Relaxed point defects in Cd3SnAsPSe2 (Pmm2)

Each is one defect in a periodic cell, named by the atoms that it adds and removes. Nearby atoms may have rearranged, and its site needn't be the most stable one. Unless it was free, the lattice is the bulk crystal's, which may come from another functional.

One Se vacancy (As6Cd18P6Se11Sn6, charge +2), relaxed in r2SCAN:
47
Lattice="-8.5247 4.2348 0 -8.5247 -8.4696 0 4.2624 0 12.3376" pbc="T T T"
Sn -8.548 -0.025 0.016
Sn -0.004 -0.014 0.031
P -8.532 -6.338 1.426
P -12.794 -2.11 1.408
P -4.256 -2.131 1.395
P -4.253 2.11 1.431
P -8.533 -2.122 1.484
P -8.513 2.099 1.47
Cd -6.402 -6.356 2.787
Cd -10.64 -6.34 2.808
Cd -10.7 -2.101 2.835
Cd -6.358 -2.092 2.814
Cd -2.158 -2.145 2.818
Cd -6.367 2.078 2.841
Se -14.837 -4.225 4.422
Se -10.725 -4.244 4.443
Se -6.311 -4.248 4.408
Se -2.192 0.009 4.414
Se -10.618 -0.001 4.47
Se -6.413 -0.013 4.482
Cd -8.507 -3.741 5.617
Cd 0.006 -0.502 5.615
Cd -4.217 -4.188 6.005
Cd -4.287 -0.045 6.013
Cd -12.788 -4.234 6.084
Cd -8.521 -0.01 6.074
Se -4.329 -6.321 7.593
Se -4.262 -2.119 7.621
Se -4.196 2.09 7.597
Se -8.53 -2.159 7.658
Se 0.008 -2.09 7.651
Cd -10.714 -2.082 9.15
Cd -6.339 2.073 9.149
Cd -6.363 -2.079 9.186
Cd -2.159 -2.143 9.181
Cd -5.985 -6.349 9.581
Cd -2.536 2.113 9.584
As -2.14 -4.235 10.745
As -10.665 -4.146 10.796
As -6.396 -4.148 10.799
As -2.137 -0.087 10.813
As 2.145 -0.093 10.784
As -6.381 0.006 10.761
Sn -8.529 -4.245 12.332
Sn -4.244 -4.202 12.33
Sn -8.53 -0.005 12.272
Sn 0.009 0.005 12.325

One As vacancy (As5Cd18P6Se12Sn6, charge -3), relaxed in r2SCAN:
47
Lattice="-8.5247 4.2348 0 -8.5247 -8.4696 0 4.2624 0 12.3376" pbc="T T T"
P -8.514 -6.315 1.385
P -4.265 -2.15 1.381
P -12.76 -2.124 1.374
P -8.549 -2.116 1.371
P -8.531 2.088 1.383
P -4.251 2.138 1.376
Cd -6.399 -6.351 2.787
Cd -10.655 -6.275 2.776
Cd -2.134 -2.199 2.783
Cd -10.653 -2.121 2.835
Cd -6.385 -2.135 2.777
Cd -6.393 2.121 2.76
Se -6.369 -0.011 4.443
Se -2.141 0.004 4.395
Se -14.918 -4.229 4.459
Se -10.644 -4.218 4.507
Se -6.384 -4.238 4.475
Se -10.645 -0.024 4.511
Cd -4.237 0.035 6.035
Cd -0.041 0.019 6.019
Cd -8.498 -4.27 6.084
Cd -4.271 -4.257 6.078
Cd -12.793 -4.229 6.069
Cd -8.476 0.017 6.053
Se -4.267 -2.101 7.646
Se 0.047 -2.095 7.646
Se -8.502 -6.377 7.69
Se -4.325 -6.36 7.693
Se -8.505 -2.116 7.66
Se -4.315 2.124 7.68
Cd -10.672 -2.196 9.242
Cd -2.108 -2.05 9.233
Cd -6.385 -2.118 9.314
Cd -2.148 2.108 9.271
Cd -6.405 -7.038 9.427
Cd -6.408 2.786 9.41
As -6.41 0.229 10.646
As -6.381 -4.462 10.651
As -2.13 -4.238 10.729
As -10.721 -4.249 10.846
As -2.078 0.001 10.845
Sn 0.349 -0.004 12.099
Sn 3.901 0.005 12.113
Sn -8.526 -4.267 12.264
Sn -4.275 -4.255 12.28
Sn -8.512 0.019 12.28
Sn -4.266 0.032 12.267

One As vacancy (As5Cd18P6Se12Sn6, charge -1), relaxed in r2SCAN:
47
Lattice="-8.5247 4.2348 0 -8.5247 -8.4696 0 4.2624 0 12.3376" pbc="T T T"
Sn -12.817 -4.278 0.031
Sn -8.485 -4.266 0.034
Sn -4.311 -4.208 0.041
Sn -8.497 0.036 0.021
P -8.535 -6.405 1.381
P -4.267 -2.089 1.41
P -4.263 2.064 1.397
P -8.524 2.18 1.358
P -12.788 -2.125 1.458
P -8.518 -2.118 1.456
Cd -6.446 -6.371 2.814
Cd -10.662 -6.321 2.789
Cd -2.113 -2.151 2.776
Cd -6.406 2.115 2.76
Cd -10.651 -2.122 2.862
Cd -6.356 -2.111 2.854
Se -2.132 -0.001 4.429
Se -6.4 -4.257 4.484
Se -14.919 -4.25 4.453
Se -10.639 -4.243 4.493
Se -10.632 0.007 4.481
Se -6.379 0.026 4.474
Cd -12.803 -4.235 5.992
Cd -4.252 -4.22 6.01
Cd -8.502 0.007 6.032
Cd -4.235 0.004 6.014
Cd -0.007 0.007 5.972
Cd -8.516 -4.232 6.06
Se -4.187 -6.365 7.631
Se -4.296 -2.113 7.639
Se -0.07 -2.078 7.644
Se -8.586 -6.389 7.659
Se -8.49 -2.103 7.656
Se -4.216 2.145 7.652
Cd -6.379 -6.068 8.993
Cd -6.409 1.847 9.015
Cd -10.586 -2.17 9.288
Cd -6.388 -2.12 9.302
Cd -2.211 -2.083 9.283
Cd -2.142 2.104 9.38
As -2.134 -4.241 10.779
As -6.372 -4.273 10.851
As -10.64 -4.229 10.85
As -6.423 0.032 10.851
As -2.141 -0.027 10.854
Sn 0.269 -0.016 12.046
Sn 3.983 0.008 11.99

One As vacancy (As5Cd18P6Se12Sn6, charge -2, atomic moments summing to 0.5 μB), relaxed in r2SCAN:
47
Lattice="-8.5247 4.2348 0 -8.5247 -8.4696 0 4.2624 0 12.3376" pbc="T T T"
P -8.533 -6.379 1.34
P -8.552 2.16 1.332
P -12.764 -2.124 1.404
P -8.566 -2.12 1.394
P -4.28 -2.117 1.383
P -4.262 2.106 1.378
Cd -6.414 2.156 2.746
Cd -6.421 -6.383 2.78
Cd -10.657 -6.326 2.781
Cd -2.14 -2.15 2.785
Cd -6.399 -2.121 2.789
Cd -10.657 -2.122 2.878
Se -6.403 -4.258 4.446
Se -6.397 0.024 4.424
Se -2.144 0.005 4.444
Se -10.619 -4.256 4.506
Se -14.928 -4.234 4.465
Se -10.634 0.009 4.511
Cd -4.286 -4.265 6.045
Cd -12.78 -4.235 6.043
Cd -4.281 0.039 6.03
Cd -0.033 0.014 6.047
Cd -8.478 -4.298 6.106
Cd -8.47 0.055 6.073
Se -8.5 -2.109 7.633
Se -4.277 -2.111 7.62
Se -8.446 -6.407 7.744
Se -4.319 -6.375 7.687
Se 0.07 -2.068 7.714
Se -4.318 2.143 7.692
Cd -10.655 -2.157 9.212
Cd -2.138 -2.069 9.224
Cd -2.137 2.089 9.246
Cd -6.386 -2.119 9.279
Cd -6.334 -6.957 9.491
Cd -6.36 2.689 9.468
As -6.372 -4.428 10.675
As -2.136 -4.237 10.742
As -6.433 0.188 10.677
As -10.601 -4.243 10.78
As -2.178 -0.006 10.817
Sn 4.073 0.012 11.991
Sn 0.2 -0.011 12.052
Sn -8.49 -4.268 12.299
Sn -4.273 -4.255 12.287
Sn -0.008 -4.211 12.303
Sn -4.31 0.03 12.288

One Cd vacancy (As6Cd17P6Se12Sn6, charge -2), relaxed in r2SCAN:
47
Lattice="-8.5247 4.2348 0 -8.5247 -8.4696 0 4.2624 0 12.3376" pbc="T T T"
P -8.511 -6.353 1.407
P -12.78 -2.128 1.413
P -8.524 -2.12 1.409
P -4.256 -2.116 1.408
P -8.53 2.129 1.404
P -4.272 2.117 1.399
Cd -6.397 -6.36 2.847
Cd -10.661 -6.349 2.808
Cd -10.652 -2.118 2.844
Cd -6.391 -2.136 2.835
Cd -2.129 -2.121 2.841
Cd -6.39 2.144 2.827
Se -6.393 0.002 4.45
Se -14.908 -4.236 4.488
Se -10.648 -4.242 4.474
Se -6.381 -4.238 4.483
Se -10.66 -0.001 4.487
Se -2.117 0.005 4.47
Cd -4.26 0.004 6.043
Cd -8.528 -4.352 6.1
Cd -4.255 -4.348 6.118
Cd -12.76 -4.123 6.103
Cd -8.514 -0.009 6.057
Cd -0.001 0.11 6.102
Se -8.515 -2.138 7.639
Se -4.282 -2.125 7.635
Se 0.015 -2.106 7.635
Se -4.273 2.129 7.631
Se -8.332 -6.357 7.769
Se -4.46 -6.359 7.777
Cd -10.739 -2.142 9.118
Cd -2.052 2.138 9.112
Cd -2.134 -2.118 9.213
Cd -6.4 -2.282 9.31
Cd -6.387 2.283 9.304
As -6.386 -4.545 10.631
As 2.129 0.318 10.614
As -10.652 -4.237 10.749
As -6.393 0.002 10.719
As -2.12 0.027 10.749
As -2.136 -4.261 10.75
Sn -8.466 -4.234 12.231
Sn -4.326 -4.238 12.246
Sn 0.07 0.003 12.239
Sn 4.203 0.007 12.226
Sn -8.523 -0.007 12.289
Sn -4.262 0.006 12.285

One Sn vacancy (As6Cd18P6Se12Sn5, charge -4), relaxed in r2SCAN:
47
Lattice="-8.5247 4.2348 0 -8.5247 -8.4696 0 4.2624 0 12.3376" pbc="T T T"
Sn -8.527 -4.254 0.035
Sn -8.528 0.027 0.029
P -8.517 -6.391 1.211
P -8.537 2.175 1.194
P -12.796 -2.125 1.408
P -8.527 -2.113 1.43
P -4.255 -2.115 1.406
P -4.26 2.116 1.392
Cd -10.551 -6.298 2.668
Cd -6.521 -6.297 2.709
Cd -2.004 -2.168 2.704
Cd -6.505 2.082 2.659
Cd -10.675 -2.125 2.827
Cd -6.376 -2.116 2.821
Se -14.911 -4.228 4.388
Se -2.124 0.007 4.381
Se -10.684 -4.246 4.482
Se -6.375 -4.235 4.49
Se -10.675 0.004 4.484
Se -6.352 0.018 4.461
Cd -8.533 -4.25 6.036
Cd -8.503 0 6.004
Cd -4.201 0.048 6.025
Cd 0.001 0.029 5.96
Cd -4.263 -4.273 6.09
Cd -12.837 -4.225 6.051
Se -8.532 -6.366 7.65
Se -8.564 -2.111 7.628
Se -4.256 -2.097 7.631
Se 0.034 -2.097 7.594
Se -4.283 -6.369 7.706
Se -4.259 2.129 7.677
Cd -6.424 -2.132 9.236
Cd -2.089 -2.114 9.228
Cd -6.424 2.312 9.347
Cd -6.446 -6.558 9.384
Cd -10.638 -2.321 9.367
Cd -2.1 2.304 9.365
As -2.134 -4.249 10.743
As -6.395 0.011 10.738
As -2.155 0.007 10.747
As -6.381 -4.249 10.755
As -10.92 -4.239 11.075
As 2.389 -0.026 11.084
Sn -8.609 -4.25 12.193
Sn 0.07 0.012 12.187
Sn -8.526 -0.002 12.289

One Sn vacancy (As6Cd18P6Se12Sn5, charge -2, atomic moments summing to 1.1 μB), loosely relaxed in r2SCAN:
47
Lattice="-8.5247 4.2348 0 -8.5247 -8.4696 0 4.2624 0 12.3376" pbc="T T T"
Sn -8.517 0.026 0.001
P -8.521 -6.407 1.166
P -8.535 2.175 1.184
P -12.781 -2.11 1.408
P -8.524 -2.123 1.393
P -4.265 -2.127 1.411
P -4.265 2.12 1.426
Cd -10.545 -6.322 2.693
Cd -6.512 -6.323 2.699
Cd -2.016 -2.162 2.72
Cd -6.516 2.09 2.706
Cd -10.651 -2.122 2.839
Cd -6.395 -2.125 2.837
Se -14.933 -4.223 4.385
Se -2.122 0.004 4.383
Se -10.648 -4.258 4.459
Se -6.382 -4.261 4.464
Se -10.656 0.007 4.476
Se -6.374 0.013 4.461
Cd -8.511 -4.263 6.038
Cd -12.823 -4.226 5.988
Cd -8.507 0.002 6.028
Cd -4.214 0.046 6.005
Cd -0.012 0.039 5.972
Cd -4.263 -4.277 6.056
Se -8.595 -2.131 7.646
Se -4.258 -2.102 7.614
Se 0.072 -2.078 7.621
Se -8.537 -6.364 7.698
Se -4.288 -6.393 7.686
Se -4.249 2.155 7.661
Cd -6.427 -2.124 9.184
Cd -2.088 -2.097 9.173
Cd -6.414 -6.642 9.344
Cd -10.683 -2.414 9.335
Cd -6.372 2.412 9.321
Cd -2.138 2.398 9.333
As -6.419 -4.285 10.717
As -2.139 -4.28 10.697
As -6.385 0.059 10.704
As -2.122 0.058 10.722
As -11.06 -4.232 11.275
As 2.518 -0.011 11.277
Sn -4.278 -4.255 12.321
Sn -8.611 -4.245 12.251
Sn -8.528 0.003 12.275
Sn 0.071 0.013 12.253

One Sn vacancy (As6Cd18P6Se12Sn5, charge -3, atomic moments summing to 0.5 μB), loosely relaxed in r2SCAN:
47
Lattice="-8.5247 4.2348 0 -8.5247 -8.4696 0 4.2624 0 12.3376" pbc="T T T"
P -8.525 -6.384 1.186
P -8.533 2.157 1.191
P -12.783 -2.115 1.408
P -8.526 -2.122 1.394
P -4.263 -2.124 1.413
P -4.266 2.118 1.405
Cd -10.561 -6.313 2.681
Cd -6.509 -6.319 2.695
Cd -2.016 -2.166 2.711
Cd -6.504 2.086 2.687
Cd -10.658 -2.123 2.831
Cd -6.391 -2.126 2.826
Se -14.924 -4.226 4.387
Se -2.12 0.005 4.382
Se -10.66 -4.254 4.468
Se -6.384 -4.256 4.471
Se -10.661 0.005 4.479
Se -6.366 0.012 4.459
Cd -8.519 -4.263 6.047
Cd -12.828 -4.227 6.019
Cd -8.504 0.001 6.026
Cd -4.208 0.049 6.014
Cd -0.006 0.038 5.975
Cd -4.265 -4.28 6.071
Se -8.59 -2.124 7.637
Se -4.256 -2.102 7.62
Se 0.068 -2.084 7.61
Se -8.538 -6.367 7.686
Se -4.289 -6.384 7.702
Se -4.251 2.143 7.675
Cd -6.43 -2.123 9.202
Cd -2.081 -2.1 9.194
Cd -6.428 -6.611 9.381
Cd -10.671 -2.373 9.369
Cd -6.384 2.38 9.351
Cd -2.125 2.366 9.372
As -6.414 -4.264 10.721
As -2.126 -4.259 10.706
As -6.398 0.039 10.71
As -2.124 0.033 10.725
As -11.005 -4.229 11.2
As 2.471 -0.012 11.213
Sn -8.618 -4.243 12.219
Sn 0.076 0.009 12.222
Sn -4.274 -4.248 12.305
Sn -8.528 0.003 12.281
Sn -4.256 0.019 12.319

One Sn vacancy (As6Cd18P6Se12Sn5, charge -1, atomic moments summing to 0.5 μB), loosely relaxed in r2SCAN:
47
Lattice="-8.5247 4.2348 0 -8.5247 -8.4696 0 4.2624 0 12.3376" pbc="T T T"
P -8.504 -6.497 1.297
P -8.573 -2.116 1.345
P -4.271 -2.076 1.291
P -4.258 2.039 1.301
P -8.514 2.282 1.298
P -12.774 -2.12 1.392
Cd -10.657 -6.407 2.725
Cd -6.401 -2.097 2.727
Cd -2.15 -2.069 2.74
Cd -6.392 2.129 2.742
Cd -6.418 -6.394 2.783
Cd -10.648 -2.116 2.842
Se -14.943 -4.251 4.448
Se -10.651 -4.289 4.419
Se -6.439 -4.238 4.388
Se -10.678 0.039 4.438
Se -6.463 0.01 4.405
Se -2.214 0.014 4.457
Cd -8.526 -4.261 6.038
Cd -4.327 -4.285 6.001
Cd -12.785 -4.241 6.006
Cd -8.554 0.023 6.048
Cd -0.066 0.015 6.002
Cd -4.365 0.064 6.037
Se -8.604 -2.128 7.647
Se -4.36 -2.124 7.572
Se -8.599 -6.372 7.684
Se -4.406 -6.399 7.674
Se -0.029 -2.072 7.665
Se -4.459 2.185 7.705
Cd -10.77 -2.165 9.234
Cd -6.444 -2.111 9.247
Cd -2.235 -2.091 9.163
Cd -2.276 2.133 9.215
Cd -6.517 -6.849 9.398
Cd -6.545 2.662 9.457
As -6.427 -4.412 10.655
As -2.17 -4.231 10.715
As -2.218 0.003 10.727
As -6.45 0.192 10.65
As -10.737 -4.25 10.867
Sn 0.147 -0.016 11.939
As -12.831 -4.233 12.169
Sn -8.524 -4.267 12.299
Sn -4.3 -4.298 12.268
Sn -0.027 -4.224 12.26
Sn -4.321 0.08 12.267

One interstitial Se atom (As6Cd18P6Se13Sn6, charge -2), loosely relaxed in r2SCAN:
49
Lattice="-8.5247 4.2348 0 -8.5247 -8.4696 0 4.2624 0 12.3376" pbc="T T T"
Se -3.26 1.308 0.176
Sn -5.355 -0.023 0.687
P -8.468 -6.353 1.349
P -8.572 2.148 1.306
P -4.366 -2.25 1.407
P -8.523 -2.084 1.364
P -12.732 -1.916 1.399
P -12.694 -5.607 1.816
Cd -2.188 -1.957 2.653
Cd -6.433 1.977 2.685
Cd -6.353 -6.437 2.767
Cd -10.61 -2.003 2.822
Cd -10.459 -6.1 2.949
Cd -6.44 -2.287 2.914
Se -14.957 -4.307 4.419
Se -2.106 0.103 4.358
Se -10.574 0.164 4.372
Se -6.435 -4.382 4.512
Se -6.417 -0.071 4.478
Se -10.516 -4.004 4.594
Cd -12.795 -4.201 5.918
Cd -4.187 -4.22 5.883
Cd -4.227 0.016 5.927
Cd -8.523 0.034 6.032
Cd -0.009 0.047 5.981
Cd -8.459 -4.21 6.198
Se -4.183 -6.306 7.511
Se -4.258 -2.12 7.494
Se -4.099 2.133 7.49
Se 0.028 -2.068 7.597
Se -8.465 -6.383 7.681
Se -8.479 -2.043 7.681
Cd -6.235 2.043 9.035
Cd -2.156 -2.173 9.107
Cd -6.238 -6.552 9.172
Cd -10.66 -2.203 9.187
Cd -6.295 -2.215 9.202
Cd -2.075 2.055 9.265
As -6.544 -0.033 10.632
As -6.355 -4.334 10.709
As -2.19 -4.269 10.679
As 2.251 -0.182 10.651
As -2.351 -0.105 10.67
As -10.495 -4.261 10.776
Sn -12.736 -4.238 12.131
Sn -0.089 -4.172 12.22
Sn -4.455 0.021 12.167
Sn -4.269 -4.213 12.273
Sn -8.41 -3.97 12.327

One interstitial Se atom (As6Cd18P6Se13Sn6, charge -1, atomic moments summing to 0.6 μB), loosely relaxed in r2SCAN:
49
Lattice="-8.5247 4.2348 0 -8.5247 -8.4696 0 4.2624 0 12.3376" pbc="T T T"
Se -3.169 1.216 0.148
Sn -5.256 -0.072 0.596
P -8.471 -6.348 1.349
P -8.568 2.141 1.319
P -8.547 -2.095 1.381
P -12.748 -1.904 1.396
P -4.383 -2.267 1.463
P -12.719 -5.696 1.775
Cd -2.174 -1.952 2.687
Cd -6.45 2.011 2.717
Cd -6.361 -6.414 2.776
Cd -10.636 -1.996 2.838
Cd -6.483 -2.302 2.934
Cd -10.461 -6.135 2.954
Se -14.96 -4.289 4.413
Se -6.392 -0.055 4.432
Se -2.118 0.098 4.378
Se -10.595 0.17 4.38
Se -6.436 -4.376 4.532
Se -10.544 -4.028 4.563
Cd -12.803 -4.204 5.92
Cd -4.199 -4.18 5.917
Cd -4.235 0.032 5.946
Cd -8.515 0.042 5.991
Cd -0.01 0.058 5.977
Cd -8.484 -4.215 6.185
Se -4.173 -6.299 7.497
Se -4.258 -2.083 7.544
Se -4.1 2.145 7.515
Se 0.032 -2.068 7.58
Se -8.468 -2.032 7.648
Se -8.466 -6.384 7.683
Cd -6.253 2.028 9.015
Cd -6.225 -6.539 9.138
Cd -2.122 -2.177 9.107
Cd -10.644 -2.186 9.153
Cd -6.325 -2.221 9.216
Cd -2.061 2.078 9.271
As 2.322 -0.171 10.628
As -6.549 -0.023 10.646
As -6.366 -4.346 10.716
As -2.204 -4.264 10.672
As -2.38 -0.081 10.705
As -10.477 -4.237 10.761
Sn -12.685 -4.235 12.144
Sn -0.111 -4.169 12.207
Sn -4.487 0.011 12.214
Sn -4.277 -4.214 12.27
Sn -8.419 -3.974 12.333

One interstitial P atom (As6Cd18P7Se12Sn6, charge +1), relaxed in r2SCAN:
49
Lattice="-8.5247 4.2348 0 -8.5247 -8.4696 0 4.2624 0 12.3376" pbc="T T T"
Sn -17.014 -4.216 0.022
Sn -8.455 -4.242 0.047
Sn -4.388 -0.267 0.135
Sn -12.903 -3.96 0.171
P -4.13 2.115 1.228
P -8.504 2.091 1.415
P -8.525 -6.354 1.48
P -8.533 -2.102 1.456
P -4.279 -2.314 1.555
P -12.816 -1.895 1.563
Cd -6.303 2.084 2.715
Cd -10.679 -6.377 2.848
Cd -6.446 -6.295 2.932
Cd -2.079 -2.153 2.853
Cd -10.641 -2.074 2.88
Cd -6.44 -2.128 2.925
Se -14.881 -4.289 4.382
Se -10.708 -4.237 4.404
Se -2.196 -0.028 4.434
Se -10.565 0.017 4.505
Se -6.312 0.045 4.452
Se -6.448 -4.211 4.552
Cd -4.226 -4.183 5.942
Cd -0.003 -0.059 5.863
Cd -12.8 -4.323 5.994
Cd -8.634 -4.206 6.002
Cd -8.428 0.015 6.035
Cd -4.245 0.047 6.111
Se -8.659 -6.404 7.464
Se -4.153 -6.353 7.482
Se -8.583 -2.118 7.63
Se -4.3 -2.139 7.635
Se -0.013 -2.077 7.607
Se -4.158 2.154 7.745
Cd -6.396 -6.301 8.707
Cd -6.457 -2.069 9.136
Cd -6.398 2.069 9.093
Cd -10.698 -2.123 9.236
Cd -2.159 -2.145 9.166
Cd -1.963 2.09 9.388
As -10.65 -4.193 10.821
As -2.145 -4.232 10.752
As -2.154 -0.097 10.799
As -6.418 0.014 10.759
As -6.395 -4.311 10.886
As 2.099 0.11 10.851
P -7.434 -6.332 11.296
Sn -0.047 -4.225 12.295
Sn -4.277 -0.021 12.306

One interstitial P atom (As6Cd18P7Se12Sn6, charge -1), relaxed in r2SCAN:
49
Lattice="-8.5247 4.2348 0 -8.5247 -8.4696 0 4.2624 0 12.3376" pbc="T T T"
Sn -4.232 -0.081 0.017
Sn -12.359 -4.391 0.15
Sn -8.437 4.066 0.116
P -9.729 -5.581 0.651
P -4.25 -2.2 1.443
P -8.474 -2.03 1.37
P -12.716 -2.178 1.452
P -8.546 1.98 1.501
P -4.312 1.913 1.559
P -8.598 -6.878 1.907
Cd -10.578 -2.268 2.822
Cd -6.38 -2.154 2.839
Cd -6.292 -6.419 2.897
Cd -2.158 -2.234 2.89
Cd -6.44 2.002 2.919
Cd -10.863 -6.697 3.175
Se -10.629 -4.37 4.492
Se -14.822 -4.324 4.516
Se -6.365 -4.274 4.475
Se -10.673 -0.136 4.465
Se -6.382 -0.101 4.553
Se -2.177 -0.307 4.744
Cd -8.496 -4.302 6.04
Cd -8.574 0.021 6.014
Cd -12.715 -4.351 6.104
Cd -4.245 -4.347 6.063
Cd 0.097 0.001 6.056
Cd -4.333 -0.105 6.215
Se -8.664 -2.122 7.55
Se 0.147 -2.128 7.636
Se -4.207 -6.455 7.682
Se -8.49 -6.381 7.674
Se -4.259 -2.26 7.724
Se -4.202 2.047 7.755
Cd -6.536 -1.76 9.01
Cd -2.009 -2.056 9.143
Cd -6.33 -6.215 9.239
Cd -2.059 2.246 9.337
Cd -6.331 2.314 9.336
Cd -10.652 -2.252 9.353
As -6.453 -3.908 10.453
As -1.974 -4.204 10.664
As -2.065 0.01 10.754
As -6.343 0.121 10.792
As 2.216 0.162 10.882
As -10.468 -4.252 11.038
Sn -4.23 -3.814 11.927
Sn -8.464 -0.065 12.335
Sn -4.188 0.021 12.307

One interstitial P atom (As6Cd18P7Se12Sn6, charge -3), loosely relaxed in r2SCAN:
49
Lattice="-8.5247 4.2348 0 -8.5247 -8.4696 0 4.2624 0 12.3376" pbc="T T T"
Sn -4.132 -0.024 0.164
Sn -14.029 -3.995 0.691
P -8.482 1.921 1.283
P -4.341 2.297 1.254
P -4.189 -2.265 1.387
P -8.477 -2.187 1.43
P -8.041 -7.835 1.542
P -12.853 -1.946 1.507
P -8.444 -5.744 1.861
Cd -2.045 -2.148 2.735
Cd -10.837 -6.125 2.766
Cd -10.66 -2.194 2.776
Cd -6.306 -2.149 2.786
Cd -6.337 2.067 2.806
Cd -6.211 -5.876 3.199
Se -2.086 0.051 4.308
Se -14.839 -4.14 4.444
Se -10.572 -0.03 4.416
Se -6.346 -0.013 4.443
Se -10.681 -4.154 4.6
Se -6.331 -3.887 4.845
Cd -4.151 -0.03 5.936
Cd 0.031 -0.009 5.899
Cd -8.472 -0.149 5.996
Cd -12.837 -4.223 6.116
Cd -4.043 -4.142 6.123
Cd -8.592 -4.247 6.182
Se 0.003 -2.18 7.458
Se -8.38 -6.445 7.613
Se -4.251 -6.294 7.638
Se -4.117 2.051 7.587
Se -4.184 -2.037 7.696
Se -8.454 -2.125 7.752
Cd -6.361 1.903 9.011
Cd -10.667 -2.184 9.214
Cd -2.006 -2.173 9.211
Cd -1.948 1.865 9.213
Cd -6.284 -6.226 9.37
Cd -6.28 -2.447 9.358
As 1.896 -0.166 10.461
As -10.724 -4.392 10.569
As -2.045 -4.301 10.738
As -6.333 -0.134 10.682
As -2.005 -0.153 10.855
As -6.553 -4.333 11.106
Sn -4.471 3.774 11.81
Sn -4.232 -4.196 12.207
Sn -4.216 -0.171 12.259
Sn -8.441 -0.022 12.278

One interstitial P atom (As6Cd18P7Se12Sn6, charge -2, atomic moments summing to 0.6 μB), loosely relaxed in r2SCAN:
49
Lattice="-8.5247 4.2348 0 -8.5247 -8.4696 0 4.2624 0 12.3376" pbc="T T T"
Sn -4.28 0.017 0.035
Sn -13.9 -4.055 0.562
P -8.478 1.894 1.29
P -8.469 -2.217 1.432
P -4.196 -2.127 1.396
P -4.316 2.209 1.363
P -7.904 -7.891 1.533
P -12.818 -1.959 1.498
P -8.379 -5.813 1.829
Cd -2.037 -2.111 2.75
Cd -10.732 -6.174 2.806
Cd -10.634 -2.184 2.791
Cd -6.32 -2.108 2.805
Cd -6.372 2.063 2.855
Cd -6.163 -5.912 3.201
Se -14.803 -4.152 4.448
Se -10.599 -0.009 4.405
Se -2.089 0.049 4.352
Se -6.367 -0.009 4.48
Se -10.679 -4.165 4.581
Se -6.313 -3.899 4.803
Cd 0.063 -0.015 5.895
Cd -8.51 -0.127 6.006
Cd -4.177 -0.014 5.968
Cd -12.814 -4.206 6.132
Cd -8.573 -4.242 6.142
Cd -4.056 -4.138 6.133
Se 0.007 -2.164 7.479
Se -8.364 -6.439 7.585
Se -4.189 2.074 7.613
Se -4.248 -6.284 7.662
Se -8.457 -2.13 7.727
Se -4.2 -2.033 7.709
Cd -6.409 1.931 9.084
Cd -1.971 1.861 9.108
Cd -10.642 -2.177 9.209
Cd -2.014 -2.22 9.194
Cd -6.302 -2.435 9.347
Cd -6.304 -6.185 9.358
As -10.719 -4.426 10.514
As 1.9 -0.101 10.531
As -6.377 -0.132 10.704
As -2.05 -4.31 10.76
As -2.105 -0.14 10.78
As -6.582 -4.309 11.111
Sn -4.433 3.741 11.825
Sn -4.251 -4.221 12.206
Sn -4.267 -0.199 12.274
Sn -8.465 0.029 12.313

One interstitial As atom (As7Cd18P6Se12Sn6, charge +1), relaxed in r2SCAN:
49
Lattice="-8.5247 4.2348 0 -8.5247 -8.4696 0 4.2624 0 12.3376" pbc="T T T"
Sn -16.929 -4.221 0.126
Sn -8.433 -4.25 0.142
Sn -12.825 -4.177 0.189
Sn -4.292 -0.065 0.161
P -4.323 -2.223 1.517
P -8.525 -2.082 1.487
P -12.844 -2.005 1.527
P -8.501 2.084 1.476
P -4.251 2.102 1.526
P -8.478 -6.362 1.575
Cd -2.142 -2.184 2.804
Cd -10.683 -2.011 2.83
Cd -10.644 -6.406 2.901
Cd -6.378 2.056 2.911
Cd -6.381 -6.302 3.013
Cd -6.427 -2.128 2.95
Se -10.688 -4.183 4.321
Se -2.28 -0.094 4.41
Se -14.909 -4.272 4.492
Se -10.517 0.033 4.504
Se -6.391 -4.198 4.604
Se -6.386 -0.017 4.559
Cd -0.105 -0.203 5.829
Cd -8.646 -4.028 5.934
Cd -12.718 -4.357 5.954
Cd -4.139 -4.12 5.961
Cd -4.281 0.02 6.14
Cd -8.467 0.003 6.163
Se -8.992 -6.37 7.116
Se -4.044 -6.363 7.408
Se -4.269 -2.129 7.701
Se 0.002 -2.072 7.702
Se -4.23 2.148 7.726
Se -8.578 -2.128 7.753
Cd -6.527 -6.344 7.89
Cd -6.406 -2.131 9.237
Cd -6.377 2.17 9.225
Cd -10.723 -2.133 9.348
Cd -2.142 -2.106 9.255
Cd -2.031 2.092 9.285
As -7.319 -6.337 10.353
As -2.164 -4.218 10.805
As -6.394 0.02 10.789
As -2.075 -0.019 10.828
As -10.608 -4.254 10.853
As -6.379 -4.211 11.022
As 2.168 0.01 11.002
Sn -0.033 -4.235 12.334
Sn -4.232 -0.003 12.318
